Relaxed structures from a DFT study of N on S's site beside N on S's site in the same plane in free-standing monolayer 2H-MoS2

They can include metastable forms and reference structures, such as a clean host or a free molecule. Learned potentials proposed many of the starting structures, and made any amorphous part.

A slab (Mo36N2S70, charge -1, net moment 1 μB), relaxed in rev-vdW-DF2:
108
Lattice="19.0201 0 0 -9.5101 16.4719 0 0 0 19" pbc="T T F"
S 0.006 1.827 7.785
S -1.585 4.582 7.784
S 3.185 1.83 7.999
S 15.851 1.83 8
S 1.591 4.579 7.978
S 14.262 4.575 8.018
S -3.173 7.321 8.015
S 0.007 7.335 7.999
S -1.583 10.079 8.043
S -7.927 15.554 8.016
S -4.743 15.552 8.043
S 7.924 15.555 8.02
S 6.346 1.831 8.061
S 9.509 1.832 8.075
S 12.673 1.826 8.051
S 4.758 4.579 8.054
S 7.925 4.577 8.081
S 11.094 4.575 8.071
S 3.175 7.321 8.054
S 6.34 7.321 8.082
S 9.507 7.319 8.084
S 12.674 7.321 8.059
S -4.756 10.067 8.059
S 1.589 10.071 8.061
S 4.757 10.066 8.081
S 7.922 10.064 8.085
S 11.093 10.065 8.076
S -6.34 12.81 8.059
S -3.167 12.813 8.063
S 0.003 12.815 8.069
S 3.171 12.81 8.076
S 6.34 12.811 8.072
S 9.507 12.807 8.059
S -1.58 15.558 8.069
S 1.583 15.555 8.072
S 4.748 15.553 8.051
Mo -0.005 0.113 9.52
Mo 1.502 2.704 9.492
Mo -1.5 2.795 9.467
Mo -3.076 5.43 9.518
Mo -0.078 5.44 9.493
Mo 3.163 0.011 9.581
Mo 6.335 0.001 9.626
Mo 9.511 0.001 9.641
Mo 12.687 0.004 9.627
Mo 15.862 0.017 9.588
Mo 4.737 2.746 9.606
Mo 7.92 2.744 9.642
Mo 11.105 2.744 9.635
Mo 14.286 2.747 9.587
Mo 3.142 5.474 9.597
Mo 6.329 5.486 9.642
Mo 9.515 5.487 9.648
Mo 12.702 5.488 9.617
Mo -4.747 8.223 9.61
Mo -1.579 8.224 9.581
Mo 1.576 8.221 9.606
Mo 4.746 8.229 9.642
Mo 11.101 8.234 9.642
Mo -6.336 10.983 9.634
Mo -3.167 10.976 9.624
Mo -0.002 10.976 9.627
Mo 3.166 10.978 9.642
Mo 6.34 10.987 9.649
Mo 9.511 10.987 9.642
Mo -7.932 13.74 9.61
Mo -4.758 13.732 9.624
Mo -1.585 13.726 9.635
Mo 1.586 13.727 9.641
Mo 4.76 13.736 9.636
Mo 7.934 13.746 9.618
Mo 7.923 8.235 9.654
N -0.034 1.875 10.495
N -1.565 4.525 10.494
S 3.081 1.848 11.13
S 15.95 1.888 11.115
S 1.47 4.509 11.108
S 14.357 4.569 11.145
S -3.129 7.246 11.134
S -0.029 7.236 11.13
S -7.969 15.63 11.135
S 7.965 15.639 11.146
S 6.311 1.831 11.193
S 9.515 1.832 11.206
S 12.718 1.841 11.185
S 4.71 4.562 11.183
S 7.918 4.572 11.211
S 11.125 4.574 11.202
S 3.135 7.289 11.183
S 6.327 7.313 11.214
S 9.518 7.319 11.216
S 12.707 7.31 11.191
S -4.743 10.048 11.191
S -1.584 10.035 11.178
S 1.571 10.04 11.193
S 4.748 10.062 11.212
S 7.927 10.074 11.216
S 11.103 10.07 11.207
S -6.349 12.831 11.191
S -3.176 12.808 11.194
S -0.003 12.803 11.202
S 3.174 12.815 11.206
S 6.354 12.838 11.202
S 9.514 12.84 11.192
S -4.782 15.573 11.178
S -1.593 15.559 11.201
S 1.594 15.562 11.204
S 4.783 15.584 11.185

A slab (Mo36N2S70, charge -2), relaxed in rev-vdW-DF2:
108
Lattice="19.0201 0 0 -9.5101 16.4719 0 0 0 19" pbc="T T F"
S 0 1.832 7.779
S -1.584 4.576 7.779
S 3.173 1.835 8.011
S 15.852 1.831 7.978
S 1.588 4.579 7.986
S 14.263 4.584 8.016
S -3.173 7.313 8.021
S 0.006 7.321 8.011
S -7.935 15.559 8.022
S 7.933 15.551 8.018
S 6.341 1.831 8.069
S 9.51 1.83 8.082
S 12.679 1.828 8.051
S 4.757 4.58 8.059
S 7.925 4.575 8.088
S 11.094 4.574 8.074
S 3.175 7.32 8.06
S 6.339 7.321 8.09
S 9.507 7.319 8.092
S 12.674 7.323 8.065
S -4.754 10.066 8.066
S -1.583 10.071 8.054
S 1.586 10.067 8.069
S 4.754 10.067 8.088
S 7.921 10.064 8.092
S 11.095 10.066 8.083
S -6.34 12.812 8.066
S -3.168 12.813 8.073
S 0.002 12.814 8.078
S 3.17 12.812 8.082
S 6.339 12.812 8.074
S 9.509 12.804 8.065
S -4.75 15.556 8.053
S -1.582 15.557 8.078
S 1.584 15.556 8.077
S 4.754 15.557 8.052
Mo -1.51 2.79 9.434
Mo -0.012 0.128 9.524
Mo 1.48 2.699 9.505
Mo -3.067 5.418 9.522
Mo -0.095 5.423 9.506
Mo 3.155 0.013 9.59
Mo 6.332 0.001 9.635
Mo 9.512 0 9.647
Mo 12.693 0.007 9.629
Mo 15.872 0.025 9.582
Mo 4.736 2.749 9.614
Mo 7.92 2.741 9.648
Mo 11.11 2.744 9.638
Mo 14.297 2.752 9.581
Mo 3.15 5.479 9.606
Mo 6.329 5.485 9.648
Mo 12.697 5.49 9.62
Mo -4.748 8.222 9.617
Mo -1.581 8.216 9.591
Mo 1.579 8.218 9.615
Mo 4.745 8.23 9.648
Mo 11.1 8.234 9.648
Mo -6.334 10.985 9.641
Mo -3.167 10.975 9.633
Mo -0.003 10.974 9.635
Mo 3.164 10.979 9.648
Mo 9.511 10.986 9.648
Mo -7.934 13.74 9.617
Mo -4.759 13.733 9.632
Mo -1.586 13.726 9.644
Mo 1.586 13.728 9.647
Mo 4.761 13.74 9.638
Mo 7.934 13.741 9.62
Mo 9.516 5.485 9.654
Mo 7.922 8.234 9.66
Mo 6.338 10.989 9.654
N -0.036 1.876 10.524
N -1.566 4.524 10.524
S 3.073 1.853 11.14
S 15.973 1.902 11.12
S 1.47 4.51 11.114
S 14.361 4.572 11.144
S -3.132 7.234 11.145
S -0.029 7.226 11.141
S -7.981 15.634 11.145
S 7.971 15.641 11.145
S 6.308 1.832 11.2
S 9.52 1.832 11.21
S 12.734 1.847 11.183
S 4.711 4.563 11.192
S 7.919 4.57 11.217
S 11.129 4.572 11.206
S 3.137 7.289 11.192
S 6.327 7.313 11.22
S 9.518 7.317 11.221
S 12.706 7.307 11.196
S -4.742 10.046 11.199
S -1.585 10.028 11.186
S 1.571 10.038 11.201
S 4.747 10.064 11.217
S 7.926 10.074 11.221
S 11.103 10.07 11.213
S -6.351 12.833 11.199
S -3.177 12.808 11.202
S -0.002 12.803 11.208
S 3.177 12.819 11.21
S 6.354 12.842 11.207
S 9.512 12.84 11.196
S -4.788 15.576 11.186
S -1.593 15.559 11.208
S 1.6 15.566 11.207
S 4.796 15.595 11.184
